Relaxed structures: P-3m1 MgBr2(0001) on P63/mmc InGaO3(0001)

3 cells of MgBr2(0001) on 4 of InGaO3(0001), with [01-10] along [11-20]; the film is strained by +0.3% and +0.3% in the plane and +0.3% along its normal. The learned potential PET-MAD placed the film on the substrate, for up to three pairs of terminations. DFT then relaxed up to 6 Å on each side of the interface, with the rest of the substrate held and the rest of the film rigid, and the same atoms of each slab alone.

The interface (18 Br, 12 Ga, 12 In, 9 Mg and 36 O atoms), relaxed in r2SCAN+rVV10:
87
Lattice="-6.643 0 0 3.3215 -5.753 0 0 0 50.4" pbc="T T F"
O -2.057 -3.109 6.52
O -3.718 -0.233 6.52
Ga -1.288 -4.582 7.221
Ga -2.949 -1.706 7.221
O -1.617 -4.769 9.002
O -3.278 -1.892 9.002
O 1.619 -4.818 9.085
O -0.042 -1.941 9.085
In 1.618 -2.9 10.04
In -0.043 -0.024 10.04
In 0.03 -5.734 10.197
In -1.631 -2.858 10.197
O -3.312 -3.828 11.127
O -4.972 -0.952 11.127
O -0.011 -3.84 11.204
O -1.672 -0.963 11.204
Ga -3.322 -3.835 13.121
Ga 0 -3.835 13.121
O -1.661 -2.877 13.121
O 1.661 -2.877 13.121
Ga -4.982 -0.959 13.121
Ga -1.661 -0.959 13.121
O -3.322 0 13.121
O 0 0 13.121
O -3.322 -3.835 15.076
O 0 -3.835 15.076
O -4.982 -0.959 15.076
O -1.661 -0.959 15.076
In -1.661 -2.877 16.128
In 1.661 -2.877 16.128
In -3.322 0 16.128
In 0 0 16.128
O -1.661 -4.794 17.179
O 1.661 -4.794 17.179
O -3.322 -1.918 17.179
O 0 -1.918 17.179
Ga -1.661 -4.794 19.135
Ga 1.661 -4.794 19.135
O -1.661 -2.877 19.135
O 1.661 -2.877 19.135
Ga -3.322 -1.918 19.135
Ga 0 -1.918 19.135
O -3.322 0 19.135
O 0 0 19.135
O 0.009 -1.913 21.05
O -1.663 -4.796 21.13
O 1.669 -4.79 21.051
O -3.324 -1.919 21.13
In 1.636 -2.891 22.046
In -0.024 -0.014 22.046
In 0.045 -5.727 22.23
In -1.616 -2.851 22.227
O 0.055 -3.803 23.184
O -1.605 -0.928 23.184
O -3.365 -3.859 23.251
O -5.028 -0.985 23.255
Ga -3.798 -4.108 25
Ga -5.471 -1.238 25.001
O -3.045 -5.589 25.692
O -4.701 -2.713 25.693
Br 0.549 -5.438 28.353
Br -2.76 -3.516 28.389
Br 0.54 -1.61 28.423
Mg 2.761 -5.442 29.873
Mg -0.553 -3.532 29.89
Mg -3.872 -1.603 29.877
Br -1.659 -5.443 31.378
Br 1.665 -3.534 31.377
Br -1.67 -1.601 31.381
Br 0.554 -5.444 34.692
Br -2.768 -3.527 34.692
Br 0.554 -1.609 34.692
Mg 2.768 -5.444 36.187
Mg -0.553 -3.526 36.187
Mg -3.875 -1.609 36.187
Br -1.66 -5.444 37.68
Br 1.661 -3.526 37.68
Br -1.66 -1.609 37.68
Br 0.555 -5.45 40.958
Br -2.767 -3.532 40.958
Br 0.555 -1.615 40.958
Mg 2.767 -5.45 42.451
Mg -0.555 -3.532 42.451
Mg -3.876 -1.614 42.451
Br -1.659 -5.449 43.951
Br 1.662 -3.532 43.951
Br -1.659 -1.614 43.951

The strained slab of P-3m1 MgBr2(0001) alone (18 Br and 9 Mg atoms), relaxed in r2SCAN+rVV10:
27
Lattice="-6.643 0 0 3.3215 -5.753 0 0 0 28.8" pbc="T T F"
Br 0.545 -5.456 6.663
Br -2.776 -3.539 6.664
Br 0.545 -1.621 6.665
Mg 2.759 -5.453 8.165
Mg -0.563 -3.536 8.165
Mg -3.884 -1.618 8.165
Br -1.669 -5.456 9.657
Br 1.652 -3.538 9.658
Br -1.669 -1.621 9.658
Br 0.535 -5.46 12.878
Br -2.787 -3.542 12.878
Br 0.535 -1.624 12.878
Mg 2.749 -5.459 14.372
Mg -0.572 -3.541 14.372
Mg -3.894 -1.624 14.372
Br -1.679 -5.46 15.866
Br 1.642 -3.542 15.866
Br -1.679 -1.624 15.866
Br 0.536 -5.465 19.143
Br -2.785 -3.548 19.143
Br 0.536 -1.63 19.143
Mg 2.748 -5.465 20.636
Mg -0.574 -3.547 20.636
Mg -3.895 -1.63 20.636
Br -1.678 -5.465 22.137
Br 1.643 -3.547 22.137
Br -1.678 -1.63 22.137
